Relaxed structures: Pnma SrH2(100) on Pnma CaH2(001)

3 cells of SrH2(100) on 4 of CaH2(001), with [001] along [010]; the film is strained by +2.4% and −2.8% in the plane and +0.4% along its normal. The learned potential PET-MAD placed the film on the substrate, for up to three pairs of terminations. DFT then relaxed up to 6 Å on each side of the interface, with the rest of the substrate held and the rest of the film rigid, and the same atoms of each slab alone.

The interface (48 Ca, 168 H and 36 Sr atoms), relaxed in r2SCAN+rVV10:
252
Lattice="7.0857 0 0 0 11.7693 0 0 0 51.84" pbc="T T F"
H 2.654 3.159 6.638
H 6.197 3.159 6.638
H 2.654 9.043 6.638
H 6.197 9.043 6.638
H 0.883 0.756 7.096
H 4.425 0.756 7.096
Ca 0.887 4.405 7.124
Ca 4.429 4.405 7.124
H 0.883 6.64 7.096
H 4.425 6.64 7.096
Ca 0.887 10.289 7.124
Ca 4.429 10.289 7.124
H 2.657 5.096 8.256
H 6.2 5.096 8.256
H 2.657 10.98 8.256
H 6.2 10.98 8.256
Ca 2.656 1.442 8.365
Ca 6.198 1.442 8.365
Ca 2.656 7.327 8.365
Ca 6.198 7.327 8.365
H 0.883 3.072 8.964
H 4.426 3.072 8.964
H 0.883 8.957 8.964
H 4.426 8.957 8.964
H 0.887 0.136 9.876
H 4.43 0.136 9.876
H 0.887 6.021 9.876
H 4.43 6.021 9.876
Ca 2.657 4.358 10.332
Ca 6.2 4.358 10.332
Ca 2.657 10.242 10.332
Ca 6.2 10.242 10.332
H 2.657 2.085 10.573
H 6.2 2.085 10.573
H 2.657 7.969 10.573
H 6.2 7.969 10.573
H 0.886 3.787 11.527
H 4.428 3.787 11.527
H 0.886 9.672 11.527
H 4.428 9.672 11.527
Ca 0.886 1.533 11.799
Ca 4.428 1.533 11.799
Ca 0.886 7.417 11.799
Ca 4.428 7.417 11.799
H 2.657 5.726 12.229
H 6.2 5.726 12.229
H 2.657 11.611 12.229
H 6.2 11.611 12.229
H 2.657 2.784 13.233
H 6.2 2.784 13.233
H 2.657 8.668 13.233
H 6.2 8.668 13.233
Ca 0.886 4.475 13.662
Ca 4.428 4.475 13.662
Ca 0.886 10.36 13.662
Ca 4.428 10.36 13.662
H 0.886 0.845 13.934
H 4.428 0.845 13.934
H 0.886 6.73 13.934
H 4.428 6.73 13.934
H 2.657 5.04 14.909
H 6.2 5.04 14.909
H 2.657 10.924 14.909
H 6.2 10.924 14.909
Ca 2.657 1.41 15.181
Ca 6.2 1.41 15.181
Ca 2.657 7.294 15.181
Ca 6.2 7.294 15.181
H 0.886 3.101 15.61
H 4.428 3.101 15.61
H 0.886 8.985 15.61
H 4.428 8.985 15.61
H 0.886 0.158 16.614
H 4.428 0.158 16.614
H 0.886 6.043 16.614
H 4.428 6.043 16.614
Ca 2.657 4.352 17.044
Ca 6.2 4.352 17.044
Ca 2.657 10.237 17.044
Ca 6.2 10.237 17.044
H 2.657 2.097 17.316
H 6.2 2.097 17.316
H 2.657 7.982 17.316
H 6.2 7.982 17.316
H 0.886 3.787 18.29
H 4.428 3.787 18.29
H 0.886 9.672 18.29
H 4.428 9.672 18.29
Ca 0.886 1.533 18.562
Ca 4.428 1.533 18.562
Ca 0.886 7.417 18.562
Ca 4.428 7.417 18.562
H 2.657 5.726 18.992
H 6.2 5.726 18.992
H 2.657 11.611 18.992
H 6.2 11.611 18.992
H 2.657 2.784 19.996
H 6.2 2.784 19.996
H 2.657 8.668 19.996
H 6.2 8.668 19.996
Ca 0.886 4.475 20.425
Ca 4.428 4.475 20.425
Ca 0.886 10.36 20.425
Ca 4.428 10.36 20.425
H 0.884 0.84 20.702
H 4.427 0.839 20.701
H 0.903 6.728 20.659
H 4.413 6.724 20.657
H 2.657 5.06 21.599
H 6.202 10.939 21.638
H 6.199 4.991 21.655
H 2.656 10.872 21.778
Ca 2.655 1.388 21.917
Ca 6.197 1.416 21.946
Ca 6.202 7.249 21.851
Ca 2.66 7.333 21.901
H 4.516 8.932 22.33
H 0.894 3.08 22.389
H 4.413 3.081 22.374
H 0.815 8.948 22.351
H 0.879 6.004 23.203
H 4.435 6.013 23.2
H 0.792 0.141 23.427
H 4.511 0.127 23.419
Ca 2.659 4.363 23.688
Ca 6.229 10.11 23.705
Ca 6.19 4.423 23.846
H 2.652 2.161 24.001
H 6.223 7.889 23.97
H 2.646 8.09 24.041
H 6.183 2.189 24.075
Ca 2.679 10.322 24.09
H 0.941 3.919 25.129
H 4.374 3.879 25.113
Ca 0.905 7.24 25.131
Ca 4.412 7.279 25.111
H 4.593 9.553 25.063
Ca 4.394 1.589 25.238
Ca 0.891 1.65 25.235
H 2.656 5.864 25.309
H 0.777 9.565 25.257
H 2.587 0.279 25.684
H 6.188 5.986 25.71
H 6.212 0.733 26.449
H 3.931 2.391 27.24
H 4.006 6.873 27.242
H 1.231 2.419 27.337
H 1.177 6.922 27.326
H 3.745 10.399 27.424
Sr 2.678 4.602 27.577
Sr 5.978 10.535 28.305
Sr 2.606 0.563 28.356
Sr 6.112 2.548 28.448
H 1.204 10.403 28.379
Sr 6.13 6.509 28.459
Sr 2.644 8.542 28.494
H 4.827 4.544 28.774
H 5.001 8.499 29.009
H 4.882 0.656 29.071
H 0.653 4.583 29.307
H 0.513 0.836 29.762
H 0.555 8.211 29.854
H 3.181 2.525 30.096
H 3.214 6.534 30.057
H 3.272 10.427 30.203
H 5.924 2.649 30.823
H 5.924 6.413 30.842
H 5.942 10.445 30.77
Sr 4.557 4.53 31.337
Sr 4.662 0.62 31.443
Sr 4.711 8.467 31.432
Sr 1.11 10.417 31.482
Sr 1.114 2.571 31.552
Sr 1.123 6.481 31.562
H 2.363 0.607 32.122
H 2.348 4.525 32.136
H 2.394 8.453 32.096
H 6.693 0.616 32.894
H 6.693 4.539 32.894
H 6.693 8.462 32.894
H 4.132 2.559 33.198
H 4.132 6.482 33.198
H 4.132 10.405 33.198
H 1.362 2.571 33.968
H 1.362 6.494 33.968
H 1.362 10.417 33.968
Sr 2.629 0.613 34.555
Sr 2.629 4.536 34.555
Sr 2.629 8.459 34.555
Sr 6.172 2.574 34.708
Sr 6.172 6.497 34.708
Sr 6.172 10.42 34.708
H 4.905 0.609 35.295
H 4.905 4.532 35.295
H 4.905 8.455 35.295
H 0.592 0.599 36.064
H 0.592 4.522 36.064
H 0.592 8.445 36.064
H 3.149 2.581 36.369
H 3.149 6.504 36.369
H 3.149 10.427 36.369
H 5.921 2.57 37.138
H 5.921 6.493 37.138
H 5.921 10.416 37.138
Sr 4.655 0.605 37.726
Sr 4.655 4.528 37.726
Sr 4.655 8.451 37.726
Sr 1.113 2.566 37.88
Sr 1.113 6.489 37.88
Sr 1.113 10.412 37.88
H 2.378 0.609 38.466
H 2.378 4.532 38.466
H 2.378 8.455 38.466
H 6.693 0.616 39.236
H 6.693 4.539 39.236
H 6.693 8.462 39.236
H 4.132 2.559 39.54
H 4.132 6.482 39.54
H 4.132 10.405 39.54
H 1.359 2.569 40.286
H 1.359 6.492 40.286
H 1.359 10.415 40.286
Sr 2.593 0.606 40.927
Sr 2.593 4.529 40.927
Sr 2.593 8.452 40.927
Sr 6.179 2.567 41.038
Sr 6.179 6.49 41.038
Sr 6.179 10.413 41.038
H 4.882 0.605 41.587
H 4.882 4.528 41.587
H 4.882 8.451 41.587
H 0.534 0.607 42.392
H 0.534 4.53 42.392
H 0.534 8.453 42.392
H 3.108 2.568 42.761
H 3.108 6.492 42.761
H 3.108 10.415 42.761
H 5.868 2.566 43.435
H 5.868 6.489 43.435
H 5.868 10.412 43.435
Sr 4.695 0.604 43.986
Sr 4.695 4.527 43.986
Sr 4.695 8.45 43.986
Sr 1.016 2.569 44.389
Sr 1.016 6.492 44.389
Sr 1.016 10.415 44.389
H 2.511 0.609 44.96
H 2.511 4.532 44.96
H 2.511 8.455 44.96
H 6.752 0.601 45.248
H 6.752 4.524 45.248
H 6.752 8.447 45.248

The strained slab of Pnma SrH2(100) alone (72 H and 36 Sr atoms), relaxed in r2SCAN+rVV10:
108
Lattice="7.0857 0 0 0 11.7693 0 0 0 32" pbc="T T F"
H 4.069 2.557 6.974
H 4.069 6.479 6.975
H 4.069 10.402 6.974
H 1.219 2.556 7.245
H 1.219 6.479 7.246
H 1.22 10.402 7.246
Sr 2.713 0.594 7.844
Sr 2.712 4.517 7.844
Sr 2.713 8.44 7.844
Sr 6.124 2.557 8.247
Sr 6.125 6.479 8.247
Sr 6.125 10.403 8.246
H 4.952 0.595 8.784
H 4.951 4.518 8.785
H 4.952 8.441 8.784
H 0.612 0.595 9.453
H 0.611 4.518 9.453
H 0.612 8.441 9.453
H 3.197 2.556 9.813
H 3.196 6.481 9.813
H 3.197 10.402 9.813
H 5.934 2.557 10.637
H 5.934 6.48 10.637
H 5.934 10.403 10.636
Sr 4.64 0.595 11.196
Sr 4.64 4.518 11.197
Sr 4.639 8.442 11.196
Sr 1.134 2.557 11.316
Sr 1.134 6.48 11.317
Sr 1.135 10.403 11.316
H 2.373 0.595 11.924
H 2.373 4.518 11.924
H 2.373 8.442 11.925
H 6.684 0.605 12.682
H 6.684 4.528 12.682
H 6.684 8.451 12.682
H 4.123 2.548 12.986
H 4.123 6.471 12.986
H 4.123 10.394 12.986
H 1.353 2.56 13.755
H 1.353 6.483 13.755
H 1.353 10.406 13.755
Sr 2.62 0.601 14.343
Sr 2.62 4.524 14.343
Sr 2.62 8.448 14.343
Sr 6.163 2.563 14.496
Sr 6.163 6.486 14.496
Sr 6.163 10.409 14.496
H 4.897 0.598 15.083
H 4.897 4.521 15.083
H 4.897 8.444 15.083
H 0.583 0.588 15.852
H 0.583 4.511 15.852
H 0.583 8.434 15.852
H 3.14 2.57 16.157
H 3.14 6.493 16.157
H 3.14 10.416 16.157
H 5.913 2.558 16.926
H 5.913 6.482 16.926
H 5.913 10.405 16.926
Sr 4.646 0.594 17.513
Sr 4.646 4.517 17.513
Sr 4.646 8.44 17.513
Sr 1.104 2.555 17.668
Sr 1.104 6.478 17.668
Sr 1.104 10.401 17.668
H 2.369 0.598 18.254
H 2.369 4.521 18.254
H 2.369 8.444 18.254
H 6.684 0.605 19.024
H 6.684 4.528 19.024
H 6.684 8.451 19.024
H 4.123 2.548 19.327
H 4.123 6.471 19.327
H 4.123 10.394 19.327
H 1.35 2.558 20.073
H 1.35 6.481 20.073
H 1.35 10.404 20.073
Sr 2.585 0.595 20.715
Sr 2.585 4.518 20.715
Sr 2.585 8.441 20.715
Sr 6.171 2.556 20.826
Sr 6.171 6.479 20.826
Sr 6.171 10.402 20.826
H 4.874 0.594 21.375
H 4.874 4.517 21.375
H 4.874 8.44 21.375
H 0.526 0.596 22.18
H 0.526 4.519 22.18
H 0.526 8.442 22.18
H 3.1 2.557 22.549
H 3.1 6.481 22.549
H 3.1 10.404 22.549
H 5.859 2.555 23.223
H 5.859 6.478 23.223
H 5.859 10.401 23.223
Sr 4.686 0.593 23.774
Sr 4.686 4.516 23.774
Sr 4.686 8.439 23.774
Sr 1.007 2.558 24.177
Sr 1.007 6.481 24.177
Sr 1.007 10.404 24.177
H 2.503 0.598 24.748
H 2.503 4.521 24.748
H 2.503 8.444 24.748
H 6.744 0.59 25.036
H 6.744 4.513 25.036
H 6.744 8.436 25.036
